Relaxed point defects in MoTe2 (P63/mmc)

Each is one defect in a periodic cell, named by the atoms that it adds and removes. Nearby atoms may have rearranged, and its site needn't be the most stable one. Unless it was free, the lattice is the bulk crystal's, which may come from another functional.

One interstitial H atom (HMo18Te36, atomic moments summing to 0.9 μB), relaxed in r2SCAN+rVV10:
55
Lattice="10.6262 0 0 5.3131 9.2026 0 0 0 14.1798" pbc="T T T"
Te 1.765 1.022 1.736
Te 5.306 1.02 1.738
Te 8.848 1.02 1.738
Te 3.535 4.086 1.739
Te 7.076 4.089 1.741
Te 10.618 4.086 1.738
Te 5.306 7.157 1.74
Te 8.846 7.154 1.743
Te 12.392 7.155 1.742
Mo 3.531 2.037 3.533
Mo 7.073 2.037 3.532
Mo 10.617 2.038 3.533
Mo 5.301 5.108 3.533
Mo 8.845 5.103 3.534
Mo 12.386 5.105 3.533
Mo 7.071 8.178 3.533
Mo 10.617 8.175 3.533
Mo 14.159 8.176 3.533
Te 1.765 1.022 5.33
Te 5.307 1.02 5.327
Te 8.849 1.021 5.328
Te 3.535 4.086 5.327
Te 7.077 4.087 5.325
Te 10.62 4.086 5.327
Te 5.307 7.157 5.326
Te 8.847 7.154 5.324
Te 12.393 7.154 5.325
Te 10.615 8.121 8.743
Te 10.627 2.041 8.834
Te 7.075 2.097 8.827
Te 5.334 5.143 8.81
Te 8.874 5.122 8.828
Te 12.395 5.135 8.821
Te 7.107 8.199 8.826
Te 14.202 8.164 8.811
Te 3.608 2.061 8.893
Mo 5.386 0.849 10.625
Mo 1.776 1.021 10.625
Mo 8.842 1.022 10.625
Mo 10.645 4.1 10.625
Mo 3.56 4.208 10.625
Mo 7.096 4.172 10.625
Mo 5.353 7.168 10.625
Mo 8.892 7.176 10.625
Mo 12.361 7.184 10.625
H 12.454 9.18 10.626
Te 10.627 2.041 12.415
Te 3.608 2.061 12.357
Te 7.076 2.096 12.421
Te 5.334 5.142 12.44
Te 8.874 5.121 12.422
Te 12.396 5.134 12.43
Te 7.106 8.199 12.424
Te 14.202 8.164 12.439
Te 10.615 8.121 12.507

One interstitial H atom (HMo38Te76, charge +1), relaxed in r2SCAN+rVV10:
115
Lattice="-12.3973 -9.2026 0 -14.1683 6.1351 0 -7.0841 0 -14.1798" pbc="T T T"
Te -17.709 -8.181 -12.437
Te -26.567 -5.113 -12.434
Te -23.024 -5.113 -12.437
Te -19.481 -5.113 -12.438
Te -15.939 -5.113 -12.436
Te -28.337 -2.045 -12.434
Te -24.796 -2.045 -12.436
Te -21.254 -2.045 -12.437
Te -17.71 -2.046 -12.438
Te -14.169 -2.046 -12.436
Te -10.625 -2.045 -12.438
Te -26.567 1.023 -12.436
Te -23.025 1.023 -12.437
Te -19.484 1.022 -12.435
Te -15.94 1.022 -12.434
Te -12.396 1.021 -12.433
Te -8.855 1.023 -12.437
Te -21.252 4.089 -12.437
Te -17.71 4.088 -12.433
Mo -19.479 -7.157 -10.64
Mo -15.938 -7.157 -10.638
Mo -28.335 -4.09 -10.636
Mo -24.793 -4.089 -10.639
Mo -21.251 -4.089 -10.64
Mo -17.709 -4.09 -10.639
Mo -14.167 -4.09 -10.638
Mo -26.564 -1.021 -10.637
Mo -23.023 -1.021 -10.639
Mo -19.48 -1.023 -10.639
Mo -15.938 -1.023 -10.637
Mo -12.396 -1.024 -10.638
Mo -8.853 -1.022 -10.639
Mo -24.793 2.046 -10.638
Mo -21.252 2.046 -10.637
Mo -17.71 2.044 -10.637
Mo -14.167 2.045 -10.637
Mo -10.624 2.046 -10.639
Mo -19.48 5.112 -10.638
Te -17.709 -8.18 -8.842
Te -23.023 -5.112 -8.842
Te -19.481 -5.113 -8.843
Te -15.94 -5.113 -8.84
Te -12.396 -5.112 -8.84
Te -28.337 -2.045 -8.839
Te -24.795 -2.045 -8.84
Te -21.254 -2.044 -8.843
Te -17.711 -2.046 -8.841
Te -14.168 -2.047 -8.839
Te -10.625 -2.045 -8.841
Te -23.024 1.022 -8.84
Te -19.482 1.02 -8.84
Te -15.94 1.021 -8.839
Te -12.396 1.02 -8.842
Te -8.854 1.022 -8.843
Te -21.252 4.091 -8.84
Te -17.711 4.089 -8.839
Te -14.167 4.09 -8.84
Te -19.445 -7.183 -5.396
Te -15.923 -7.173 -5.361
Te -12.384 -7.169 -5.358
Te -24.77 -4.11 -5.352
Te -21.248 -4.063 -5.392
Te -17.727 -4.112 -5.355
Te -14.172 -4.104 -5.358
Te -10.624 -4.087 -5.359
Te -23.019 -1.018 -5.361
Te -19.479 -1.019 -5.362
Te -15.945 -1.041 -5.361
Te -12.403 -1.037 -5.359
Te -8.852 -1.006 -5.353
Te -5.298 -1.034 -5.36
Te -17.705 2.036 -5.362
Te -14.171 2.029 -5.36
Te -10.648 2.022 -5.389
Te -21.252 2.05 -5.361
Te -15.922 5.098 -5.361
Mo -14.154 -8.197 -3.559
Mo -22.98 -5.142 -3.556
Mo -19.52 -5.146 -3.557
Mo -15.948 -5.133 -3.559
Mo -12.394 -5.12 -3.559
Mo -8.853 -5.108 -3.559
Mo -24.776 -2.057 -3.559
Mo -17.725 -2.062 -3.56
Mo -14.176 -2.06 -3.559
Mo -21.251 -2.047 -3.559
Mo -10.627 -2.038 -3.558
Mo -7.078 -2.037 -3.559
Mo -19.483 1.024 -3.56
Mo -15.942 1.003 -3.559
Mo -12.393 1.013 -3.557
Mo -5.306 1.013 -3.558
Mo -8.85 1.062 -3.556
H -8.861 3.051 -3.557
Mo -17.695 4.079 -3.559
Mo -14.153 4.068 -3.558
Te -15.923 -7.173 -1.758
Te -12.384 -7.168 -1.759
Te -24.771 -4.109 -1.763
Te -17.724 -4.111 -1.762
Te -14.171 -4.106 -1.759
Te -10.623 -4.089 -1.757
Te -7.082 -4.086 -1.757
Te -23.019 -1.017 -1.757
Te -19.477 -1.019 -1.758
Te -15.945 -1.041 -1.757
Te -12.404 -1.037 -1.757
Te -8.851 -1.008 -1.762
Te -5.298 -1.034 -1.758
Te -17.705 2.036 -1.757
Te -14.172 2.029 -1.756
Te -15.923 5.099 -1.757
Te -21.247 -4.06 -1.721
Te -10.651 2.021 -1.723
Te -7.045 2.019 -1.719

One interstitial H atom (HMo38Te76, charge -1), relaxed in r2SCAN+rVV10:
115
Lattice="-12.3973 -9.2026 0 -14.1683 6.1351 0 -7.0841 0 -14.1798" pbc="T T T"
Te -17.705 -8.171 -12.435
Te -26.561 -5.103 -12.435
Te -23.012 -5.106 -12.431
Te -19.475 -5.103 -12.425
Te -15.933 -5.104 -12.427
Te -28.329 -2.039 -12.431
Te -24.786 -2.033 -12.43
Te -21.249 -2.032 -12.431
Te -17.705 -2.037 -12.43
Te -14.161 -2.034 -12.433
Te -10.619 -2.039 -12.428
Te -26.561 1.033 -12.426
Te -23.016 1.032 -12.429
Te -19.474 1.028 -12.43
Te -15.931 1.029 -12.431
Te -12.386 1.031 -12.434
Te -8.844 1.029 -12.43
Te -21.24 4.094 -12.425
Te -17.704 4.099 -12.427
Mo -19.47 -7.154 -10.63
Mo -15.934 -7.153 -10.633
Mo -28.328 -4.083 -10.631
Mo -24.789 -4.082 -10.638
Mo -21.247 -4.075 -10.631
Mo -17.704 -4.079 -10.63
Mo -14.163 -4.075 -10.632
Mo -26.559 -1.016 -10.633
Mo -23.017 -1.01 -10.629
Mo -19.476 -1.015 -10.631
Mo -15.932 -1.016 -10.633
Mo -12.393 -1.013 -10.633
Mo -8.847 -1.013 -10.633
Mo -21.244 2.047 -10.628
Mo -10.616 2.049 -10.634
Mo -24.785 2.053 -10.63
Mo -17.703 2.05 -10.634
Mo -14.157 2.053 -10.637
Mo -19.474 5.129 -10.63
Te -17.698 -8.169 -8.828
Te -23.017 -5.105 -8.84
Te -19.477 -5.106 -8.834
Te -15.932 -5.106 -8.835
Te -12.392 -5.102 -8.837
Te -28.329 -2.038 -8.835
Te -24.791 -2.04 -8.835
Te -21.249 -2.034 -8.83
Te -17.704 -2.036 -8.833
Te -14.163 -2.033 -8.83
Te -10.619 -2.034 -8.835
Te -23.017 1.031 -8.83
Te -19.47 1.028 -8.833
Te -15.929 1.03 -8.837
Te -12.39 1.029 -8.836
Te -8.846 1.029 -8.834
Te -21.245 4.099 -8.835
Te -17.706 4.095 -8.836
Te -14.157 4.095 -8.839
Te -15.928 5.067 -5.458
Te -24.753 -4.078 -5.367
Te -17.702 -4.046 -5.362
Te -14.15 -4.025 -5.351
Te -10.585 -4.037 -5.362
Te -19.427 -7.126 -5.343
Te -15.837 -7.134 -5.258
Te -12.406 -7.066 -5.329
Te -21.234 -4.064 -5.325
Te -23.039 -1.002 -5.334
Te -19.472 -0.997 -5.344
Te -15.928 -0.99 -5.337
Te -12.371 -0.992 -5.335
Te -8.813 -0.984 -5.329
Te -5.277 -0.996 -5.346
Te -21.24 2.069 -5.341
Te -17.698 2.071 -5.321
Te -14.14 2.079 -5.328
Te -10.589 2.063 -5.347
Mo -14.064 -8.389 -3.539
Mo -23.01 -5.109 -3.541
Mo -19.438 -5.082 -3.541
Mo -8.854 -5.076 -3.541
Mo -15.93 -4.975 -3.539
Mo -12.358 -4.969 -3.539
H -26.482 -3.08 -3.536
Mo -24.809 -2.025 -3.539
Mo -21.243 -2.008 -3.542
Mo -17.712 -2.025 -3.54
Mo -14.154 -2.007 -3.539
Mo -10.585 -2.022 -3.541
Mo -7.04 -2.025 -3.541
Mo -19.485 1.041 -3.542
Mo -15.914 1.05 -3.541
Mo -5.289 1.023 -3.54
Mo -12.353 1.056 -3.542
Mo -8.811 1.072 -3.541
Mo -17.649 4.146 -3.54
Mo -14.21 4.147 -3.54
Te -15.837 -7.135 -1.819
Te -21.235 -4.064 -1.758
Te -8.814 -0.983 -1.753
Te -17.699 2.071 -1.761
Te -14.139 2.078 -1.753
Te -12.405 -7.064 -1.749
Te -24.753 -4.081 -1.712
Te -7.071 -4.067 -1.744
Te -17.705 -4.045 -1.717
Te -14.151 -4.025 -1.728
Te -10.582 -4.037 -1.718
Te -23.038 -1.001 -1.747
Te -19.474 -0.996 -1.739
Te -15.929 -0.99 -1.743
Te -12.369 -0.992 -1.747
Te -5.278 -0.997 -1.735
Te -10.59 2.064 -1.736
Te -7.03 2.077 -1.739
Te -15.929 5.064 -1.621
